Relaxed structures from a DFT study of these cases:
- the reaction SiMe3(NMe2) → SiMe3* + NMe2* (SiMe3(NMe2) = (dimethylamino)trimethylsilane) on amorphous Ta2O5 with 4.7 OH per nm²
- the reaction O-H* + SiMe3(NMe2) → O-SiMe3* + HNMe2 (SiMe3(NMe2) = (dimethylamino)trimethylsilane) on amorphous Ta2O5 with 4.7 OH per nm²
- (dimethylamino)trimethylsilane adsorbed on amorphous Ta2O5 with 4.7 OH per nm²
- the reaction SiMe3(NMe2) → SiC5H15N(H)* (in which the surface's O-H bond parts, with what it took from the surface in brackets; SiMe3(NMe2) = (dimethylamino)trimethylsilane) on amorphous Ta2O5 with 4.7 OH per nm²

They can include metastable forms and reference structures, such as a clean host or a free molecule. Learned potentials proposed many of the starting structures, and made any amorphous part.

A slab (C3H20O66SiTa24), relaxed in r2SCAN+rVV10 with the first 49 atoms held:
114
Lattice="11.1278 0 0 -0.443 11.4116 0 0 0 32.5" pbc="T T F"
H 3.724 9.519 6
H 2.882 7.387 6.176
O 2.842 9.295 6.318
O 2.924 6.495 6.567
H 0.595 9.244 6.573
H 1.854 0.684 7.546
O 0.745 9.534 7.479
H 6.773 5.905 7.679
O 9.882 7.999 7.74
O 7.698 6.181 7.752
O 4.599 10.292 7.785
O 2.536 0.328 8.125
O 4.84 5.154 8.054
Ta 2.679 9.712 8.248
Ta 3.183 6.081 8.387
O 7.596 0.341 8.471
O 9.711 10.951 8.577
H 5.228 4.592 8.747
O 1.61 5.16 8.701
O 10.525 2.332 8.774
O 10.202 5.142 8.752
Ta 9.133 6.652 8.841
O 3.209 7.957 8.753
Ta 5.841 0.005 9.033
O 1.934 2.64 8.963
Ta 10.502 9.309 9.037
O 4.866 1.625 9.154
Ta 9.224 1.087 9.33
Ta 0.372 3.85 9.551
O 7.918 2.576 9.663
O 1.227 9.526 9.707
Ta 3.028 1.444 9.814
O 8.508 8.423 9.819
O 3.427 10.754 9.916
O -0.254 7.551 10.129
O 3.652 5.792 10.381
O 8.093 5.994 10.474
O 5.946 4.169 10.618
O 5.814 10.594 10.649
Ta 7.89 4.029 10.814
O 9.86 3.814 10.904
O 9.649 0.663 11.041
O 5.704 8.032 10.97
O 10.435 9.963 11.014
O 1.763 1.004 11.234
O 3.557 2.826 11.165
O 1.224 3.877 11.188
Ta 7.494 7.897 11.373
O 2.809 8.551 11.393
Ta 0.81 8.429 11.544
Ta 4.327 4.611 11.551
Ta 4.377 9.512 11.612
Ta -0.209 11.405 12.218
O 1.219 6.762 12.405
O 7.698 9.409 12.469
O 3.764 11.203 12.513
O -0.044 2.031 12.564
O 8.009 3.508 12.587
Ta 1.951 2.716 12.717
O 10.193 8.099 12.701
O 0.989 9.982 12.727
O 5.37 5.51 12.89
Ta 10.038 3.592 12.981
O 2.92 4.595 12.951
O 9.962 5.431 12.983
O 7.689 6.824 12.994
O 4.821 8.996 13.343
O 3.569 2.28 13.682
O 9.697 11.11 13.693
O 1.624 0.87 13.77
O 0.792 3.923 13.844
Ta 1.749 5.84 14.013
Ta 3.472 0.37 14.082
Ta 9.649 7.017 14.07
O 3.074 7.149 14.216
Ta 8.193 10.156 14.161
Ta 6.482 5.958 14.328
O 6.701 11.303 14.255
O 9.401 3.188 14.762
O 0.145 6.667 14.91
O 8.659 8.486 14.966
O 2.896 10.061 15.01
O 8.329 5.69 15.136
Ta 3.999 8.53 15.147
O 6.282 4.307 15.29
O 5.669 7.257 15.274
O 4.821 0.782 15.469
O 2.324 5.282 15.823
Ta 8.017 3.784 15.887
Ta 6.526 0.349 16.077
O 5.415 9.687 16.14
O 7.992 10.743 16.181
O 7.362 2.037 16.26
H 1.862 4.593 16.307
H 6.083 9.093 16.505
H 2.976 6.875 16.76
O 3.338 7.782 16.767
H 8.379 10.283 16.93
H 8.167 7.451 17.218
H -0.131 6.193 17.348
O 8.552 4.322 17.585
O 6.345 0.139 17.977
H 6.85 6.8 18.207
C 7.914 7.054 18.204
C 10.773 5.911 18.381
H 5.47 10.812 18.41
H 0.24 5.028 18.628
Si 8.964 5.569 18.626
H 8.071 7.842 18.947
H -0.013 6.726 19.025
C 8.593 4.957 20.34
H 7.532 4.723 20.453
H 9.161 4.052 20.562
H 8.853 5.708 21.09

A slab (H12O66Ta24), relaxed in r2SCAN+rVV10 with the first 49 atoms held:
102
Lattice="11.1278 0 0 -0.443 11.4116 0 0 0 32.5" pbc="T T F"
H 3.724 9.519 6
H 2.882 7.387 6.176
O 2.842 9.295 6.318
O 2.924 6.495 6.567
H 0.595 9.244 6.573
H 1.854 0.684 7.546
O 0.745 9.534 7.479
H 6.773 5.905 7.679
O 9.882 7.999 7.74
O 7.698 6.181 7.752
O 4.599 10.291 7.785
O 2.536 0.328 8.125
O 4.84 5.154 8.054
Ta 2.679 9.712 8.248
Ta 3.183 6.081 8.387
O 7.596 0.341 8.471
O 9.711 10.951 8.577
H 5.228 4.593 8.747
O 1.61 5.16 8.701
O 10.525 2.332 8.774
O 10.202 5.142 8.752
Ta 9.133 6.652 8.841
O 3.209 7.957 8.753
Ta 5.841 0.005 9.033
O 1.934 2.64 8.963
Ta 10.502 9.309 9.037
O 4.866 1.625 9.154
Ta 9.224 1.087 9.33
Ta 0.371 3.85 9.551
O 7.918 2.576 9.663
O 1.227 9.525 9.707
Ta 3.028 1.444 9.814
O 8.508 8.423 9.819
O 3.427 10.754 9.916
O -0.254 7.551 10.129
O 3.652 5.793 10.381
O 8.093 5.995 10.474
O 5.946 4.169 10.618
O 5.814 10.594 10.649
Ta 7.89 4.029 10.814
O 9.86 3.814 10.904
O 9.649 0.663 11.041
O 5.704 8.032 10.97
O 10.435 9.963 11.014
O 1.763 1.004 11.234
O 3.557 2.826 11.165
O 1.224 3.877 11.188
Ta 7.494 7.897 11.373
O 2.809 8.551 11.393
Ta 0.819 8.413 11.546
Ta 4.325 4.611 11.551
Ta 4.375 9.521 11.608
Ta -0.2 11.397 12.215
O 1.226 6.729 12.373
O 7.716 9.406 12.467
O 3.768 11.225 12.507
O -0.048 2.024 12.562
O 8.003 3.507 12.582
Ta 1.942 2.721 12.715
O 10.236 8.099 12.746
O 1.004 9.98 12.717
O 2.917 4.611 12.946
O 5.379 5.506 12.892
Ta 10.039 3.591 12.971
O 9.942 5.436 12.996
O 7.704 6.834 13.008
O 4.828 9.024 13.34
O 3.556 2.317 13.714
O 9.713 11.102 13.696
O 1.636 0.876 13.758
O 0.774 3.93 13.811
Ta 1.739 5.847 14.022
Ta 3.487 0.395 14.08
Ta 9.66 7.012 14.095
O 2.975 7.274 14.196
Ta 8.206 10.157 14.163
Ta 6.487 5.963 14.328
O 6.726 11.317 14.25
O 9.386 3.186 14.745
O 0.164 6.62 14.945
O 8.661 8.483 14.973
O 2.896 10.112 15.033
Ta 3.978 8.562 15.132
O 8.332 5.696 15.173
O 5.627 7.248 15.246
O 6.285 4.31 15.291
O 4.85 0.811 15.454
O 2.477 5.171 15.708
H 3.077 4.43 15.821
Ta 8.027 3.781 15.887
Ta 6.542 0.353 16.076
O 5.434 9.707 16.111
O 8.013 10.76 16.178
O 7.374 2.049 16.279
H 6.086 9.104 16.486
H 3.055 6.902 16.811
O 3.377 7.817 16.78
H 8.425 10.334 16.933
O 8.598 4.251 17.619
H 9.039 5.06 17.887
O 6.34 0.145 17.968
H 5.465 10.835 18.428

A slab (C5H27NO66SiTa24), relaxed in r2SCAN+rVV10 with the first 49 atoms held:
124
Lattice="11.1278 0 0 -0.443 11.4116 0 0 0 32.5" pbc="T T F"
H 3.724 9.519 6
H 2.882 7.387 6.176
O 2.842 9.295 6.318
O 2.924 6.495 6.567
H 0.595 9.244 6.573
H 1.854 0.684 7.546
O 0.745 9.534 7.479
H 6.773 5.905 7.679
O 9.882 7.999 7.74
O 7.698 6.181 7.752
O 4.599 10.292 7.785
O 2.536 0.328 8.125
O 4.84 5.154 8.054
Ta 2.679 9.712 8.248
Ta 3.183 6.081 8.387
O 7.596 0.341 8.471
O 9.711 10.951 8.577
H 5.228 4.592 8.747
O 1.61 5.16 8.701
O 10.525 2.332 8.774
O 10.202 5.142 8.752
Ta 9.133 6.652 8.841
O 3.209 7.957 8.753
Ta 5.841 0.005 9.033
O 1.934 2.64 8.963
Ta 10.502 9.309 9.037
O 4.866 1.625 9.154
Ta 9.224 1.087 9.33
Ta 0.372 3.85 9.551
O 7.918 2.576 9.663
O 1.227 9.526 9.707
Ta 3.028 1.444 9.814
O 8.508 8.423 9.819
O 3.427 10.754 9.916
O -0.254 7.551 10.129
O 3.652 5.792 10.381
O 8.093 5.994 10.474
O 5.946 4.169 10.618
O 5.814 10.594 10.649
Ta 7.89 4.029 10.814
O 9.86 3.814 10.904
O 9.649 0.663 11.041
O 5.704 8.032 10.97
O 10.435 9.963 11.014
O 1.763 1.004 11.234
O 3.557 2.826 11.165
O 1.224 3.877 11.188
Ta 7.494 7.897 11.373
O 2.809 8.551 11.393
Ta 4.333 4.608 11.547
Ta 0.816 8.429 11.546
Ta 4.376 9.522 11.607
Ta -0.196 11.408 12.209
O 1.224 6.739 12.399
O 7.73 9.407 12.463
O 3.783 11.23 12.514
O -0.054 2.024 12.578
O 7.968 3.493 12.566
Ta 1.926 2.729 12.716
O 1.011 9.987 12.707
O 10.26 8.1 12.774
O 5.385 5.502 12.89
Ta 9.984 3.563 13.022
O 2.92 4.618 12.961
O 9.914 5.42 13.006
O 7.709 6.838 13.012
O 4.832 9.015 13.337
O 1.652 0.87 13.745
O 3.549 2.334 13.723
O 9.743 11.098 13.708
O 0.769 3.93 13.824
Ta 1.738 5.837 14.007
Ta 3.509 0.416 14.084
Ta 9.65 6.992 14.098
O 2.969 7.27 14.232
Ta 8.23 10.156 14.156
O 6.767 11.34 14.242
Ta 6.508 5.937 14.328
O 9.313 3.181 14.724
O 0.131 6.518 14.986
O 8.664 8.485 14.975
O 2.931 10.128 15.041
Ta 3.998 8.564 15.134
O 6.339 4.251 15.232
O 8.338 5.734 15.21
O 5.618 7.205 15.253
O 4.892 0.841 15.449
H 3.206 4.608 15.793
O 2.427 5.174 15.763
H 0.25 1.56 16.029
Ta 6.591 0.384 16.058
H 1.589 2.71 16.105
Ta 8.022 3.86 16.058
O 5.477 9.707 16.085
O 8.054 10.767 16.175
O 7.439 2.053 16.329
H 10.616 4.806 16.276
H 6.149 9.101 16.42
C 0.903 2.112 16.709
H 3.028 6.946 16.802
O 3.392 7.846 16.804
O 10.098 4.275 16.908
H 8.419 10.278 16.916
H 1.489 1.388 17.284
H 5.793 3.41 17.733
Si -0.063 3.208 17.848
N 7.573 4.554 17.861
O 6.369 0.134 17.959
H 9.173 1.645 18.242
H 1.647 4.92 18.223
H 9.116 5.906 18.294
H 5.478 10.781 18.326
C 6.276 4.136 18.387
H 5.609 5.002 18.49
C 8.204 5.516 18.737
C 9.856 2.231 18.861
C 1.037 4.29 18.877
H 7.519 6.353 18.921
H 6.396 3.667 19.372
H 10.415 1.529 19.487
H 9.254 2.858 19.521
H 1.714 3.687 19.487
H 0.463 4.935 19.546
H 8.447 5.075 19.714

A slab (C5H27NO66SiTa24), relaxed in r2SCAN+rVV10 with the first 49 atoms held:
124
Lattice="11.1278 0 0 -0.443 11.4116 0 0 0 32.5" pbc="T T F"
H 3.724 9.519 6
H 2.882 7.387 6.176
O 2.842 9.295 6.318
O 2.924 6.495 6.567
H 0.595 9.244 6.573
H 1.854 0.684 7.546
O 0.745 9.534 7.479
H 6.773 5.905 7.679
O 9.882 7.999 7.74
O 7.698 6.181 7.752
O 4.599 10.291 7.785
O 2.536 0.328 8.125
O 4.84 5.154 8.054
Ta 2.679 9.712 8.248
Ta 3.183 6.081 8.387
O 7.596 0.341 8.471
O 9.711 10.951 8.577
H 5.228 4.593 8.747
O 1.61 5.16 8.701
O 10.525 2.332 8.774
O 10.202 5.142 8.752
Ta 9.133 6.652 8.841
O 3.209 7.957 8.753
Ta 5.841 0.005 9.033
O 1.934 2.64 8.963
Ta 10.502 9.309 9.037
O 4.866 1.625 9.154
Ta 9.224 1.087 9.33
Ta 0.371 3.85 9.551
O 7.918 2.576 9.663
O 1.227 9.525 9.707
Ta 3.028 1.444 9.814
O 8.508 8.423 9.819
O 3.427 10.754 9.916
O -0.254 7.551 10.129
O 3.652 5.793 10.381
O 8.093 5.995 10.474
O 5.946 4.169 10.618
O 5.814 10.594 10.649
Ta 7.89 4.029 10.814
O 9.86 3.814 10.904
O 9.649 0.663 11.041
O 5.704 8.032 10.97
O 10.435 9.963 11.014
O 1.763 1.004 11.234
O 3.557 2.826 11.165
O 1.224 3.877 11.188
Ta 7.494 7.897 11.373
O 2.809 8.551 11.393
Ta 0.811 8.427 11.54
Ta 4.323 4.611 11.553
Ta 4.386 9.504 11.605
Ta -0.204 11.395 12.223
O 1.219 6.759 12.399
O 7.695 9.377 12.474
O 3.821 11.213 12.501
O -0.02 2.019 12.581
O 8.018 3.502 12.582
Ta 1.966 2.715 12.721
O 10.195 8.083 12.686
O 0.974 9.968 12.746
O 2.907 4.613 12.944
O 5.363 5.507 12.898
Ta 10.05 3.589 12.954
O 9.971 5.421 13.007
O 7.687 6.794 13.002
O 4.808 8.965 13.34
O 3.609 2.324 13.674
O 9.691 11.141 13.694
O 1.694 0.877 13.786
O 0.797 3.913 13.853
Ta 1.722 5.845 14.019
Ta 3.585 0.42 14.079
Ta 9.624 7.035 14.062
O 6.608 11.293 14.131
Ta 8.158 10.218 14.194
Ta 6.48 5.941 14.332
O 3.026 7.169 14.259
O 9.393 3.157 14.73
O 0.128 6.698 14.919
O 8.648 8.49 14.942
O 2.929 10.096 15.001
Ta 4.004 8.548 15.137
O 6.304 4.256 15.249
O 8.329 5.686 15.183
O 5.63 7.209 15.291
O 4.909 0.793 15.448
H 0.371 10.837 15.618
O 2.321 5.254 15.817
Ta 8.038 3.764 15.865
H 0.005 9.119 15.867
H 10.887 1.706 16.002
Ta 6.658 0.308 16.051
O 5.465 9.662 16.108
O 7.997 10.781 16.088
H 1.967 4.447 16.199
O 7.438 2.03 16.322
H 6.158 9.068 16.422
C 0.272 10.052 16.363
H 1.439 1.749 16.531
H 2.957 6.961 16.798
O 3.295 7.873 16.794
H 9.428 10.595 16.813
C 0.405 1.824 16.875
H 1.216 9.904 16.885
H 0.242 2.836 17.258
N 10.334 10.421 17.34
O 8.671 4.251 17.597
H 9.68 8.449 17.624
H 8.905 5.163 17.788
O 6.324 0.114 17.947
Si 0.025 0.602 18.214
C 10.035 9.278 18.237
H 5.42 10.77 18.318
H 8.723 0.96 18.558
H 1.914 11.324 18.725
H -0.188 8.982 18.766
H 9.259 9.564 18.945
C 9.624 1.017 19.173
C 1.495 0.26 19.298
H 9.699 2.045 19.535
H 1.793 1.19 19.791
H 9.483 0.37 20.042
H 0.84 10.943 20.083
